Relaxed structures: R-3m Bi(0001) on I4/m Hf5Te4(110)

7 cells of Bi(0001) on 4 of Hf5Te4(110), with [10-10] along [001]; the film is strained by −3.7% and −4.8% in the plane and +6.8% along its normal. The learned potential PET-MAD placed the film on the substrate, for up to three pairs of terminations. DFT then relaxed up to 6 Å on each side of the interface, with the rest of the substrate held and the rest of the film rigid, and the same atoms of each slab alone.

The interface (Bi42Hf40Te32), relaxed in r2SCAN+rVV10:
114
Lattice="7.5469 0 0 3.7734 15.0812 0 0 0 40.32" pbc="T T F"
Te 1.885 5.839 7.22
Te 5.659 5.839 7.22
Te 3.772 13.38 7.22
Te 7.546 13.38 7.22
Hf 1.883 0.43 7.639
Hf 5.656 0.43 7.639
Hf 3.769 7.97 7.639
Hf 7.543 7.97 7.639
Te 3.773 2.562 7.939
Te 7.546 2.562 7.939
Te 5.66 10.103 7.939
Te 9.433 10.103 7.939
Hf 3.773 5.094 9.323
Hf 7.547 5.094 9.323
Hf 5.66 12.634 9.323
Hf 9.434 12.634 9.323
Hf 5.656 7.534 9.832
Hf 9.43 7.534 9.832
Hf 7.543 15.075 9.832
Hf 11.316 15.075 9.832
Hf 1.887 2.426 10.191
Hf 5.66 2.426 10.191
Hf 3.774 9.966 10.191
Hf 7.547 9.966 10.191
Te 1.887 5.004 11.543
Te 5.66 5.004 11.543
Te 3.774 12.544 11.543
Te 7.547 12.544 11.543
Hf 3.774 7.104 12.209
Hf 7.547 7.104 12.209
Hf 5.66 14.645 12.209
Hf 9.434 14.645 12.209
Te 3.773 1.761 12.318
Te 7.547 1.761 12.318
Te 5.66 9.302 12.318
Te 9.434 9.302 12.318
Te 3.774 5.779 14.786
Te 7.547 5.779 14.786
Te 5.66 13.32 14.786
Te 9.434 13.32 14.786
Hf 3.773 0.436 14.895
Hf 7.547 0.436 14.895
Hf 5.66 7.977 14.895
Hf 9.434 7.977 14.895
Te 5.682 2.545 15.516
Te 7.528 10.087 15.549
Te 1.897 2.55 15.557
Te 3.756 10.084 15.558
Hf 1.879 5.114 16.917
Hf 5.635 5.1 16.886
Hf 3.772 12.641 16.905
Hf 7.579 12.65 16.914
Hf 1.894 0.004 17.294
Hf 3.742 7.542 17.309
Hf 7.529 7.532 17.289
Hf 9.476 15.08 17.306
Hf 3.842 2.497 17.701
Hf 7.54 2.485 17.728
Hf 5.631 10.014 17.738
Hf 9.395 10.052 17.737
Te 3.766 4.995 19.123
Te 7.481 5.002 19.086
Te 5.687 12.526 19.095
Te 9.484 12.585 19.148
Hf 1.843 7.054 19.644
Hf 5.596 7.109 19.63
Hf 7.526 14.645 19.601
Hf 3.908 14.669 19.666
Te 5.698 1.705 19.829
Te 1.971 1.842 19.755
Te 3.694 9.308 19.824
Te 7.505 9.254 19.796
Bi 8.594 5.646 22.501
Bi 4.423 3.341 22.608
Bi 8.164 14.021 22.599
Bi 0.629 0.849 22.7
Bi 4.748 7.423 22.709
Bi 4.502 11.865 22.671
Bi 8.44 9.781 22.959
Bi 7.085 3.357 24.031
Bi 3.218 1.122 24.304
Bi 3.504 9.636 24.435
Bi 10.621 13.881 24.42
Bi 3.349 5.414 24.476
Bi 7.221 7.498 24.462
Bi 6.957 11.958 24.451
Bi 5.851 1.105 26.995
Bi 2.064 3.235 27.018
Bi 5.85 5.374 27.013
Bi 2.071 7.55 27.029
Bi 5.855 9.703 27.023
Bi 9.614 11.832 27.02
Bi 5.838 14.024 27.012
Bi 0.809 1.083 28.716
Bi 4.583 3.237 28.716
Bi 8.356 5.392 28.716
Bi 4.583 7.546 28.716
Bi 8.356 9.701 28.716
Bi 4.583 11.855 28.716
Bi 8.356 14.01 28.716
Bi 3.294 1.08 31.412
Bi 7.068 3.235 31.412
Bi 3.294 5.389 31.412
Bi 7.068 7.544 31.412
Bi 3.294 9.698 31.412
Bi 7.068 11.852 31.412
Bi 10.841 14.007 31.412
Bi 5.801 1.081 33.11
Bi 2.027 3.236 33.11
Bi 5.801 5.39 33.11
Bi 2.027 7.545 33.11
Bi 5.801 9.699 33.11
Bi 9.574 11.854 33.11
Bi 5.801 14.008 33.11

The strained slab of R-3m Bi(0001) alone (Bi42), relaxed in r2SCAN+rVV10:
42
Lattice="7.5469 0 0 3.7734 15.0812 0 0 0 24" pbc="T T F"
Bi 0.792 1.084 6.792
Bi 4.566 3.238 6.792
Bi 8.339 5.393 6.792
Bi 4.566 7.547 6.792
Bi 8.339 9.702 6.792
Bi 4.566 11.856 6.792
Bi 8.339 14.011 6.792
Bi 3.307 1.084 8.483
Bi 7.081 3.239 8.483
Bi 3.307 5.393 8.483
Bi 7.081 7.547 8.483
Bi 3.307 9.702 8.483
Bi 7.081 11.856 8.483
Bi 10.854 14.011 8.483
Bi 5.802 1.077 11.15
Bi 2.029 3.231 11.15
Bi 5.802 5.386 11.15
Bi 2.029 7.54 11.15
Bi 5.802 9.695 11.15
Bi 9.576 11.849 11.15
Bi 5.802 14.004 11.15
Bi 0.769 1.077 12.84
Bi 4.542 3.232 12.84
Bi 8.316 5.386 12.84
Bi 4.542 7.541 12.84
Bi 8.316 9.695 12.84
Bi 4.542 11.85 12.84
Bi 8.316 14.004 12.84
Bi 3.253 1.075 15.537
Bi 7.027 3.229 15.537
Bi 3.253 5.383 15.537
Bi 7.027 7.538 15.537
Bi 3.253 9.692 15.537
Bi 7.027 11.847 15.537
Bi 10.8 14.001 15.537
Bi 5.76 1.076 17.235
Bi 1.987 3.23 17.235
Bi 5.76 5.385 17.235
Bi 1.987 7.539 17.235
Bi 5.76 9.694 17.235
Bi 9.534 11.848 17.235
Bi 5.76 14.002 17.235
